Relaxed structures from a DFT study of interstitial C near the interface of SiO2 on 4H-SiC(1-100)

They can include metastable forms and reference structures, such as a clean host or a free molecule. Learned potentials proposed many of the starting structures, and made any amorphous part.

A periodic cell (C81H4O69Si112, charge +3, net moment 1 μB), relaxed in r2SCAN:
266
Lattice="12.3112 0 0 0 10.0772 0 -0.1149 0.7693 25.09" pbc="T T T"
C 4.634 7.191 0.117
Si 7.63 5.16 0.177
Si 4.553 5.27 0.16
C 7.809 7.069 0.151
C 1.486 7.187 0.192
H 3.05 10.051 0.16
Si 10.761 5.131 0.33
Si 1.505 5.287 0.276
C 10.754 7.033 0.322
Si 6.108 2.697 1.134
Si 3.042 2.785 1.137
C 6.093 4.586 1.056
C 9.167 4.552 1.121
Si 3.067 7.774 1.107
Si 6.167 7.794 1.057
C 6.183 9.666 1.147
Si -0.006 2.663 1.153
Si 9.194 2.705 1.224
C 0.012 4.551 1.156
C 3.052 4.684 1.172
Si 9.228 7.802 1.203
Si 12.298 7.784 1.177
C 3.055 9.641 1.18
C 9.208 9.674 1.172
C 12.241 9.654 1.177
Si 1.51 0.208 2.035
Si 4.6 0.215 2.019
C 1.536 2.1 2.031
C 4.567 2.111 2.01
Si 7.671 0.207 2.092
Si 10.738 0.207 2.099
C 7.645 2.098 2.067
C 10.755 2.098 2.07
C 6.162 7.129 2.84
Si 6.12 5.227 2.874
Si 9.19 5.224 2.909
Si 12.295 5.214 2.936
Si 3.054 5.262 2.937
C 9.217 7.123 2.926
C 12.29 7.115 2.924
C 3.061 7.151 2.896
Si 1.519 2.719 3.817
Si 4.581 2.722 3.802
Si 7.66 2.719 3.83
Si 10.75 2.718 3.835
C 1.52 4.61 3.835
C 4.593 4.614 3.802
C 7.655 4.609 3.799
C 10.738 4.607 3.808
Si 1.522 7.763 3.818
Si 4.605 7.768 3.779
Si 7.668 7.755 3.814
Si 10.758 7.752 3.838
C 1.508 9.648 3.813
C 7.678 9.638 3.843
C 10.745 9.636 3.85
C 4.604 9.653 3.798
Si -0.022 0.199 4.725
Si 3.054 0.199 4.7
Si 6.128 0.202 4.711
Si 9.211 0.198 4.738
C -0.022 2.095 4.712
C 3.051 2.094 4.7
C 6.121 2.095 4.694
C 9.209 2.094 4.718
Si 1.508 5.24 5.613
Si 4.59 5.241 5.582
Si 7.663 5.239 5.586
Si 10.74 5.238 5.594
C 1.513 7.133 5.599
C 4.6 7.137 5.564
C 7.672 7.131 5.584
C 10.748 7.128 5.604
Si -0.03 2.719 6.487
Si 3.044 2.719 6.474
Si 6.126 2.719 6.463
Si 9.212 2.719 6.494
C 3.053 4.609 6.495
C 6.122 4.606 6.466
C 9.208 4.608 6.484
C 12.27 4.608 6.499
Si -0.028 7.755 6.503
Si 3.059 7.756 6.481
Si 6.133 7.76 6.472
Si 9.209 7.757 6.491
C -0.026 9.642 6.498
C 3.05 9.643 6.479
C 6.133 9.646 6.481
C 9.216 9.644 6.505
C 4.589 2.092 7.333
C 1.5 2.091 7.365
C 7.667 2.094 7.358
C 10.753 2.098 7.4
Si 1.51 10.274 7.382
Si 4.588 10.274 7.36
Si 7.672 10.278 7.373
Si 10.755 10.275 7.399
Si 6.116 5.241 8.235
C 6.141 7.132 8.244
Si 3.05 5.237 8.284
Si 9.206 5.243 8.264
Si 12.264 5.239 8.284
C 3.058 7.131 8.269
C 9.209 7.134 8.269
C 12.272 7.129 8.291
Si 1.489 2.709 9.136
Si 4.585 2.72 9.086
Si 7.659 2.723 9.121
C 7.652 4.608 9.105
Si 4.616 7.748 9.145
Si 7.672 7.763 9.15
C 4.594 9.631 9.131
C 7.679 9.65 9.148
Si 10.764 2.721 9.183
C 1.485 4.598 9.16
C 4.604 4.609 9.175
C 10.722 4.611 9.222
Si 1.512 7.754 9.161
Si 10.728 7.754 9.187
C 1.502 9.64 9.165
C 10.759 9.644 9.183
C 3.051 2.059 9.931
C 6.107 2.087 9.964
C 9.196 2.091 10.025
Si 3.057 10.238 10.027
Si 6.126 10.28 9.999
Si 9.22 10.274 10.046
C -0.015 2.106 10.122
Si -0.02 10.277 10.096
Si 7.622 5.256 10.84
Si 1.48 5.247 10.93
C 1.513 7.135 10.942
C 4.655 7.133 10.935
C 7.672 7.148 10.94
Si 4.624 5.242 10.986
Si 10.735 5.256 11.022
C 10.7 7.147 11.007
Si 3.028 2.71 11.63
Si 6.038 2.701 11.703
Si 9.245 2.673 11.773
C 3.025 4.598 11.762
C 9.076 4.575 11.819
Si 3.102 7.709 11.795
Si -0.031 7.768 11.825
Si 6.163 7.816 11.836
C 3.069 9.58 11.819
C 6.139 9.703 11.773
C 9.222 9.698 11.84
Si -0.009 2.76 11.939
C 6.191 4.571 11.871
Si 9.166 7.819 11.888
C -0.024 9.631 11.895
C -0.056 4.654 11.956
C 4.512 2.104 12.612
C 7.578 2.143 12.649
C 1.607 2.048 12.678
C 10.724 2.089 12.728
Si 1.56 10.217 12.725
Si 4.588 10.289 12.676
Si 7.667 10.322 12.679
Si 10.761 10.287 12.799
O 8.704 4.918 13.165
O 3.28 6.934 13.249
O 12.244 7.12 13.329
Si 7.111 4.492 13.523
Si 2.985 5.343 13.474
O 6.361 7.496 13.464
O 8.941 7.55 13.519
Si 0.077 5.525 13.649
H 10.645 2.487 13.751
O 7.408 2.859 13.854
O 2.114 2.522 13.974
H 4.634 9.83 14.079
Si 3.755 2.779 14.155
O 1.558 5.246 14.216
O 7.609 9.729 14.194
O 4.002 4.405 14.342
Si 7.624 8.097 14.347
O 1.683 9.705 14.261
O 10.775 9.837 14.37
O 11.377 5.146 14.847
O 6.635 5.091 14.895
O 4.208 2.066 15.507
Si 1.677 8.974 15.704
O 2.681 7.689 15.777
O 7.571 7.842 15.942
Si 11.107 9.447 15.91
O 0.139 8.532 16.002
Si 11.317 4.752 16.415
Si 6.072 5.142 16.415
O 5.007 6.364 16.423
O 10.959 3.172 16.485
O 9.844 8.771 16.63
O 11.432 0.662 16.806
Si 3.914 7.468 16.818
O 2.199 10.042 16.825
Si 4.196 2.802 16.952
O 5.496 3.746 17.004
O 2.969 3.852 17.102
O 10.121 5.564 17.133
O 4.549 8.969 17.09
O 0.441 4.95 17.199
Si 8.39 8.431 17.247
O 7.389 5.332 17.283
Si 11.671 2.084 17.444
O 0.93 2.414 17.613
Si 1.535 3.901 17.822
Si 3.533 10.09 17.756
O 4.123 1.517 17.956
Si 8.764 5.633 18.021
O 7.628 9.716 17.957
O 3.239 7.016 18.24
O 8.608 7.242 18.369
O 11.082 2.226 18.94
O 8.876 4.486 19.179
O 3.187 9.476 19.241
O 1.819 4.189 19.393
Si 7.798 10.407 19.445
Si 3.549 7.914 19.548
O 9.388 10.147 19.641
O 7.676 1.977 19.696
C 0.026 7.821 19.715
O 11.373 8.549 19.654
O 5.102 7.742 19.902
Si 8.463 3.345 20.278
Si 11.226 2.252 20.538
O 6.963 9.497 20.524
Si 10.429 9.642 20.694
O 2.612 7.36 20.752
Si 1.314 4.178 20.916
O 9.803 2.813 21.048
Si 6.185 8.134 21.024
O 11.462 0.709 21.072
O 0.167 3.067 21.119
O 0.61 5.63 21.191
Si 1.092 7.144 21.165
O 7.102 6.821 21.27
O 7.696 4.229 21.426
O 9.71 8.813 21.814
O 2.538 3.977 21.973
Si 7.807 5.666 22.171
O 9.307 6.331 22.402
O 0.643 8.007 22.429
O 5.392 8.322 22.413
Si 9.407 7.82 23.033
O 2.929 9.02 23.122
Si 2.808 4.448 23.501
Si 1.403 8.843 23.62
Si 4.479 8.938 23.573
O 7.286 5.492 23.705
O 0.742 10.332 23.652
O 5.006 10.485 23.704
O 7.66 0.898 23.846
O 4.148 5.372 23.753
O 10.486 0.875 23.864
O 1.531 5.416 23.862
O 8.041 8.233 23.876
H 10.727 5.478 24.015
O 10.659 8.151 24.024
Si 6.184 1.128 24.539
Si 11.973 1.065 24.551
Si 9.073 1.227 24.592
O 2.878 3.226 24.594
O 5.971 2.734 24.742
O -0.1 2.678 24.756
O 9.086 2.845 24.807

A periodic cell (C81H4O69Si112, charge +1, net moment 1 μB), relaxed in r2SCAN:
266
Lattice="12.3112 0 0 0 10.0772 0 -0.1149 0.7693 25.09" pbc="T T T"
C 4.618 7.192 0.121
Si 7.634 5.179 0.2
Si 4.553 5.273 0.171
C 7.776 7.083 0.193
C 1.485 7.185 0.196
H 3.045 10.048 0.166
Si 10.766 5.15 0.348
Si 1.501 5.287 0.286
C 10.756 7.048 0.351
Si 6.17 7.783 1.04
Si 6.106 2.697 1.14
Si 3.039 2.782 1.147
C 6.09 4.583 1.059
C 9.167 4.552 1.124
Si 3.064 7.769 1.106
Si 9.194 2.708 1.228
Si 12.303 2.66 1.161
C 0.01 4.546 1.159
C 3.048 4.681 1.173
Si 9.226 7.773 1.186
Si 12.288 7.768 1.176
C 3.05 9.637 1.185
C 12.239 9.647 1.182
C 6.173 9.663 1.152
C 9.201 9.666 1.177
Si 1.506 0.202 2.039
Si 4.599 0.209 2.022
C 1.533 2.094 2.034
C 4.564 2.108 2.012
Si 7.67 0.199 2.091
Si 10.731 0.197 2.099
C 7.643 2.095 2.066
C 10.752 2.092 2.071
C 6.155 7.126 2.84
Si -0.015 5.21 2.943
Si 6.119 5.226 2.88
Si 9.191 5.223 2.916
Si 3.053 5.258 2.942
C 3.058 7.147 2.897
C 9.217 7.12 2.934
C 12.294 7.111 2.931
Si 1.518 2.714 3.822
Si 4.579 2.718 3.806
Si 7.658 2.715 3.832
Si 10.749 2.713 3.838
C 1.52 4.605 3.837
C 4.591 4.609 3.803
C 7.653 4.604 3.8
C 10.738 4.601 3.81
Si 7.67 7.745 3.806
Si 10.755 7.742 3.833
Si 1.52 7.756 3.818
Si 4.607 7.761 3.775
C 1.505 9.643 3.816
C 4.599 9.648 3.8
C 7.673 9.633 3.843
C 10.742 9.63 3.851
Si 3.052 0.192 4.699
Si 6.127 0.195 4.709
Si 9.208 0.191 4.735
Si 12.286 0.193 4.724
C 3.049 2.088 4.701
C 6.119 2.089 4.693
C 9.206 2.089 4.717
C 12.287 2.091 4.713
Si 1.509 5.234 5.616
Si 4.59 5.235 5.584
Si 7.662 5.234 5.587
Si 10.741 5.234 5.596
C 1.513 7.129 5.601
C 4.598 7.132 5.564
C 7.67 7.127 5.583
C 10.749 7.124 5.604
Si 3.043 2.713 6.476
Si 6.125 2.712 6.464
Si 9.21 2.714 6.495
Si 12.278 2.715 6.49
C 3.053 4.604 6.495
C 6.121 4.6 6.464
C 9.207 4.604 6.482
C 12.271 4.605 6.498
Si 3.059 7.75 6.48
Si -0.03 7.75 6.502
Si 6.133 7.753 6.471
Si 9.209 7.752 6.49
C -0.029 9.638 6.498
C 3.046 9.638 6.478
C 6.13 9.64 6.48
C 9.213 9.64 6.503
C 4.588 2.085 7.331
C 1.497 2.088 7.364
C 7.664 2.088 7.356
C 10.751 2.096 7.4
Si 1.506 10.27 7.38
Si 4.587 10.267 7.358
Si 7.67 10.271 7.373
Si 10.751 10.274 7.399
Si 6.12 5.232 8.236
C 6.14 7.124 8.243
Si 3.051 5.23 8.285
Si 9.208 5.236 8.266
Si 12.261 5.234 8.286
C 3.058 7.125 8.268
C 9.209 7.129 8.268
C 12.271 7.127 8.29
Si 1.485 2.705 9.136
Si 4.589 2.711 9.086
Si 7.661 2.715 9.126
C 7.654 4.603 9.1
Si 4.616 7.738 9.143
C 4.59 9.622 9.127
C 7.675 9.64 9.146
Si 10.75 2.722 9.192
C 1.487 4.596 9.158
C 4.605 4.6 9.171
C 10.727 4.614 9.216
Si 1.511 7.75 9.157
Si 7.671 7.755 9.153
Si 10.728 7.756 9.189
C 1.498 9.637 9.162
C 10.754 9.645 9.18
C 3.049 2.053 9.924
C 6.106 2.077 9.963
C 9.193 2.086 10.025
Si 3.054 10.232 10.021
Si 6.123 10.271 9.997
Si 9.211 10.28 10.048
C -0.018 2.107 10.119
Si -0.027 10.28 10.092
Si 7.643 5.242 10.847
Si 1.479 5.242 10.928
C 1.514 7.133 10.939
C 4.655 7.118 10.932
C 7.674 7.14 10.941
Si 4.643 5.225 10.986
Si 10.715 5.266 11.026
C 10.706 7.158 11.005
Si 3.031 2.701 11.623
Si 6.062 2.682 11.716
Si 9.204 2.695 11.795
C 3.03 4.59 11.756
C 9.117 4.57 11.778
Si 3.104 7.7 11.787
Si -0.034 7.773 11.816
Si 6.162 7.807 11.829
C 3.063 9.572 11.814
C 6.13 9.681 11.764
C 9.21 9.699 11.839
Si -0.019 2.763 11.94
C 6.202 4.556 11.862
C -0.051 4.66 11.948
Si 9.165 7.823 11.886
C -0.028 9.635 11.893
C 4.513 2.092 12.602
C 7.6 2.124 12.631
C 1.606 2.05 12.666
C 10.726 2.097 12.722
Si 1.556 10.223 12.71
Si 4.587 10.279 12.661
Si 7.639 10.339 12.67
Si 10.745 10.303 12.786
O 8.697 4.951 13.154
O 3.279 6.927 13.246
O -0.059 7.124 13.326
Si 7.154 4.449 13.521
Si 2.99 5.332 13.462
O 6.356 7.501 13.463
O 8.947 7.575 13.525
Si 0.084 5.526 13.632
H 10.649 2.485 13.747
O 7.308 2.838 13.889
O 2.12 2.519 13.969
Si 3.764 2.769 14.136
H 4.624 9.822 14.067
O 1.563 5.244 14.213
O 7.589 9.738 14.191
O 4.002 4.397 14.343
Si 7.62 8.11 14.333
O 1.679 9.715 14.255
O 10.775 9.842 14.366
O 6.649 5.116 14.871
O 11.393 5.159 14.85
O 4.193 2.06 15.504
Si 1.68 8.985 15.691
O 2.685 7.7 15.774
O 7.576 7.859 15.939
Si 11.109 9.457 15.897
O 0.143 8.544 16.007
Si 11.326 4.764 16.411
Si 6.086 5.146 16.376
O 5.015 6.37 16.416
O 10.966 3.185 16.493
O 9.854 8.786 16.643
O 11.44 0.673 16.798
Si 3.925 7.475 16.803
O 2.206 10.049 16.818
Si 4.203 2.811 16.934
O 5.503 3.755 16.98
O 2.979 3.862 17.111
O 10.131 5.573 17.139
O 4.559 8.978 17.079
O 0.448 4.957 17.21
Si 8.394 8.442 17.239
O 7.391 5.334 17.273
Si 11.68 2.091 17.441
O 0.939 2.421 17.612
Si 3.543 10.101 17.741
Si 1.544 3.908 17.824
O 4.134 1.527 17.949
Si 8.763 5.64 18.011
O 7.639 9.726 17.967
O 3.252 7.027 18.23
O 8.607 7.249 18.361
O 11.096 2.225 18.94
O 8.874 4.495 19.174
O 3.2 9.487 19.229
O 1.829 4.189 19.398
Si 3.562 7.925 19.537
Si 7.803 10.415 19.457
O 7.678 1.989 19.706
C 0.023 7.831 19.718
O 11.367 8.557 19.674
O 9.392 10.164 19.661
O 5.114 7.755 19.892
Si 8.465 3.363 20.285
Si 11.232 2.259 20.539
O 6.961 9.507 20.532
O 2.62 7.368 20.735
Si 10.424 9.652 20.722
Si 1.323 4.185 20.921
O 9.811 2.828 21.042
Si 6.184 8.14 21.036
O 11.466 0.719 21.079
O 0.171 3.078 21.117
O 0.623 5.641 21.183
Si 1.103 7.156 21.162
O 7.093 6.824 21.274
O 7.709 4.25 21.433
O 9.697 8.826 21.83
O 2.542 3.982 21.98
Si 7.819 5.689 22.192
O 9.313 6.356 22.402
O 0.655 8.02 22.418
O 5.363 8.324 22.404
Si 9.415 7.84 23.074
O 2.921 9.031 23.124
Si 2.807 4.451 23.515
Si 1.396 8.843 23.635
Si 4.469 8.936 23.587
O 7.295 5.504 23.718
O 0.734 10.334 23.654
O 5.008 10.481 23.703
O 4.148 5.373 23.757
O 7.656 0.903 23.851
O 10.481 0.876 23.868
O 1.528 5.417 23.864
O 8.03 8.229 23.87
H 10.724 5.493 24.032
O 10.701 8.144 24.011
Si 6.18 1.124 24.552
Si 11.966 1.058 24.565
Si 9.068 1.22 24.608
O 2.875 3.224 24.597
O 5.964 2.732 24.744
O -0.103 2.673 24.761
O 9.085 2.842 24.811

A periodic cell (C81H4O69Si112, charge +1, net moment 1 μB), relaxed in r2SCAN:
266
Lattice="12.3112 0 0 0 10.0772 0 -0.1149 0.7693 25.09" pbc="T T T"
Si 7.63 5.154 0.196
Si 4.532 5.273 0.178
C 7.756 7.061 0.205
C 1.491 7.182 0.228
C 4.605 7.186 0.156
H 3.037 10.031 0.17
Si 10.752 5.144 0.348
Si 1.482 5.292 0.312
C 10.741 7.036 0.364
Si 6.098 2.684 1.134
Si 3.03 2.78 1.129
C 9.159 4.539 1.13
C 6.078 4.57 1.051
Si 3.055 7.763 1.128
Si 6.161 7.768 1.058
Si 9.19 2.694 1.226
Si 12.299 2.651 1.158
C 12.303 4.538 1.17
C 3.037 4.675 1.184
Si 9.214 7.757 1.196
Si 12.282 7.762 1.176
C 3.046 9.631 1.193
C 12.238 9.639 1.188
C 6.17 9.651 1.155
C 9.196 9.652 1.174
Si 1.502 0.196 2.04
Si 4.595 0.203 2.02
C 1.53 2.088 2.032
C 4.555 2.1 2.005
Si 7.668 0.189 2.086
Si 10.727 0.186 2.094
C 7.636 2.085 2.064
C 10.747 2.081 2.071
Si 6.113 5.216 2.876
Si 9.184 5.213 2.918
Si 12.285 5.204 2.947
Si 3.047 5.252 2.947
C 3.054 7.14 2.915
C 6.149 7.116 2.854
C 9.209 7.11 2.946
C 12.287 7.105 2.937
Si 1.515 2.71 3.817
Si 4.574 2.712 3.799
Si 7.654 2.707 3.827
Si 10.744 2.706 3.834
C 1.513 4.6 3.841
C 4.587 4.602 3.805
C 7.647 4.595 3.801
C 10.731 4.594 3.817
Si 7.665 7.738 3.81
Si 10.75 7.735 3.834
Si 1.514 7.751 3.821
Si 4.604 7.755 3.782
C 1.502 9.638 3.82
C 4.597 9.643 3.802
C 7.67 9.626 3.844
C 10.738 9.624 3.851
Si 3.05 0.188 4.697
Si 6.126 0.19 4.706
Si 9.205 0.185 4.732
Si 12.282 0.189 4.721
C 3.046 2.084 4.701
C 6.115 2.084 4.692
C 9.202 2.083 4.717
C 12.284 2.086 4.712
Si 1.506 5.231 5.615
Si 4.589 5.232 5.583
Si 7.66 5.23 5.585
Si 10.738 5.23 5.597
C 1.511 7.126 5.606
C 4.598 7.128 5.572
C 7.668 7.122 5.589
C 10.747 7.121 5.609
Si 3.043 2.711 6.472
Si 6.124 2.71 6.46
Si 9.209 2.711 6.492
Si 12.277 2.713 6.485
C 3.053 4.602 6.497
C 6.121 4.598 6.467
C 9.204 4.601 6.484
C 12.269 4.602 6.5
Si -0.031 7.748 6.501
Si 3.058 7.748 6.479
Si 9.208 7.749 6.489
Si 6.134 7.751 6.471
C -0.03 9.636 6.498
C 3.047 9.637 6.479
C 6.131 9.638 6.481
C 9.213 9.637 6.504
C 4.589 2.085 7.332
C 1.498 2.087 7.362
C 7.663 2.087 7.357
C 10.75 2.095 7.4
Si 1.507 10.269 7.374
Si 4.589 10.267 7.353
Si 7.671 10.271 7.37
Si 10.751 10.273 7.395
Si 6.122 5.232 8.235
C 6.144 7.125 8.245
Si 3.054 5.231 8.283
Si 9.208 5.236 8.264
Si 12.263 5.234 8.282
C -0.038 7.127 8.291
C 3.06 7.125 8.27
C 9.21 7.13 8.27
Si 1.489 2.707 9.13
Si 4.593 2.714 9.084
Si 7.663 2.717 9.123
C 7.655 4.605 9.104
Si 4.619 7.742 9.138
Si 7.675 7.758 9.15
C 4.596 9.626 9.125
C 7.68 9.643 9.148
Si 10.753 2.722 9.188
C 1.49 4.597 9.156
C 4.609 4.603 9.174
C 10.729 4.614 9.214
Si 1.513 7.752 9.154
Si 10.73 7.758 9.184
C 1.503 9.638 9.158
C 10.757 9.646 9.179
C 3.053 2.057 9.923
C 6.11 2.083 9.969
C 9.196 2.089 10.026
Si 3.06 10.237 10.01
Si 6.127 10.276 9.994
Si 9.217 10.284 10.045
C -0.013 2.108 10.115
Si -0.02 10.281 10.083
Si 7.648 5.247 10.849
Si 1.486 5.246 10.921
C 1.517 7.136 10.938
C 4.659 7.124 10.927
C 7.678 7.146 10.943
Si 4.647 5.231 10.985
Si 10.721 5.268 11.018
C 10.71 7.161 11.001
Si 3.038 2.709 11.62
Si 6.067 2.693 11.719
Si 9.211 2.702 11.792
C 3.035 4.597 11.755
C 9.125 4.577 11.777
Si 3.108 7.709 11.777
Si -0.03 7.774 11.814
Si 6.163 7.813 11.817
C 3.075 9.58 11.801
C 6.138 9.687 11.767
C 9.223 9.704 11.845
Si -0.01 2.766 11.931
C 6.209 4.567 11.877
C -0.044 4.66 11.936
Si 9.174 7.827 11.876
C -0.016 9.637 11.886
C 4.519 2.103 12.603
C 7.607 2.136 12.636
C 1.615 2.06 12.665
C 10.735 2.104 12.715
Si 1.571 10.232 12.694
Si 4.591 10.289 12.658
Si 7.649 10.352 12.662
Si 10.769 10.313 12.776
O 8.713 4.958 13.156
O 3.282 6.937 13.233
O 12.231 7.115 13.323
Si 7.171 4.461 13.533
Si 2.994 5.347 13.457
O 6.351 7.501 13.461
O 8.953 7.58 13.525
Si 0.087 5.518 13.615
H 10.665 2.486 13.743
O 7.322 2.848 13.9
O 2.13 2.532 13.97
Si 3.774 2.791 14.135
H 4.627 9.831 14.064
O 1.565 5.258 14.207
O 1.715 9.721 14.231
O 7.599 9.747 14.189
O 4.015 4.422 14.342
Si 7.618 8.117 14.298
O 10.849 9.874 14.367
O 11.392 5.102 14.826
O 6.735 5.131 14.919
O 4.223 2.103 15.505
O 2.813 7.721 15.717
Si 1.775 8.974 15.655
O 7.581 7.915 15.934
O 0.241 8.476 15.945
Si 11.243 9.433 15.865
O 11.14 3.004 16.409
Si 11.408 4.597 16.351
Si 6.133 5.16 16.41
O 5.092 6.391 16.483
O 9.918 8.786 16.559
Si 3.985 7.506 16.826
O 2.298 10.055 16.762
O 11.618 0.555 16.858
Si 4.253 2.831 16.946
O 5.575 3.759 16.993
O 0.489 4.895 17.147
O 10.117 5.231 17.141
Si 8.417 8.697 17.068
O 4.646 8.994 17.103
O 3.043 3.886 17.165
O 7.436 5.399 17.357
Si 11.813 1.991 17.486
O 1.045 2.399 17.716
Si 3.609 10.122 17.73
O 4.211 1.542 17.937
Si 1.597 3.919 17.867
O 7.705 9.862 17.926
Si 8.812 5.005 18.046
O 3.213 7.082 18.189
O 8.687 7.648 18.475
O 11.128 2.143 18.933
O 8.753 3.729 18.98
C 8.954 6.619 19.05
O 3.216 9.559 19.202
O 1.796 4.328 19.409
Si 3.278 7.968 19.549
O 9.541 9.807 19.625
Si 7.943 10.142 19.57
O 7.707 1.613 20.065
O 4.729 7.639 20.177
O 11.59 8.076 20.344
Si 8.506 3.013 20.435
O 1.989 7.588 20.409
O 6.965 9.112 20.381
Si 11.324 2.096 20.543
Si 10.636 9.348 20.744
Si 1.195 4.318 20.911
O 11.585 10.639 21
O 9.906 2.619 21.126
O 0.198 3.049 21.063
O 0.347 5.7 21.092
Si 0.548 7.311 21.075
Si 6.033 7.935 21.073
O 6.887 6.555 21.214
O 7.862 4.152 21.41
O 9.619 8.995 21.939
O 2.441 4.134 21.953
Si 7.815 5.606 22.174
O 9.222 6.442 22.317
O 5.477 8.276 22.533
O 0.59 7.917 22.555
Si 9.348 7.899 23.071
O 2.934 8.94 23.094
Si 2.749 4.503 23.502
Si 1.401 8.79 23.636
Si 4.468 8.904 23.615
O 7.336 5.43 23.716
O 0.773 10.307 23.677
O 4.986 10.462 23.713
O 7.653 0.898 23.848
O 4.103 5.413 23.753
O 10.499 0.872 23.88
O 1.464 5.424 23.899
O 7.968 8.226 23.895
H 10.687 5.498 24.025
O 10.63 8.13 24.033
Si 6.174 1.104 24.549
Si 11.988 1.04 24.563
Si 9.076 1.205 24.599
O 2.86 3.255 24.571
O 5.955 2.714 24.741
O -0.09 2.659 24.763
O 9.083 2.828 24.809
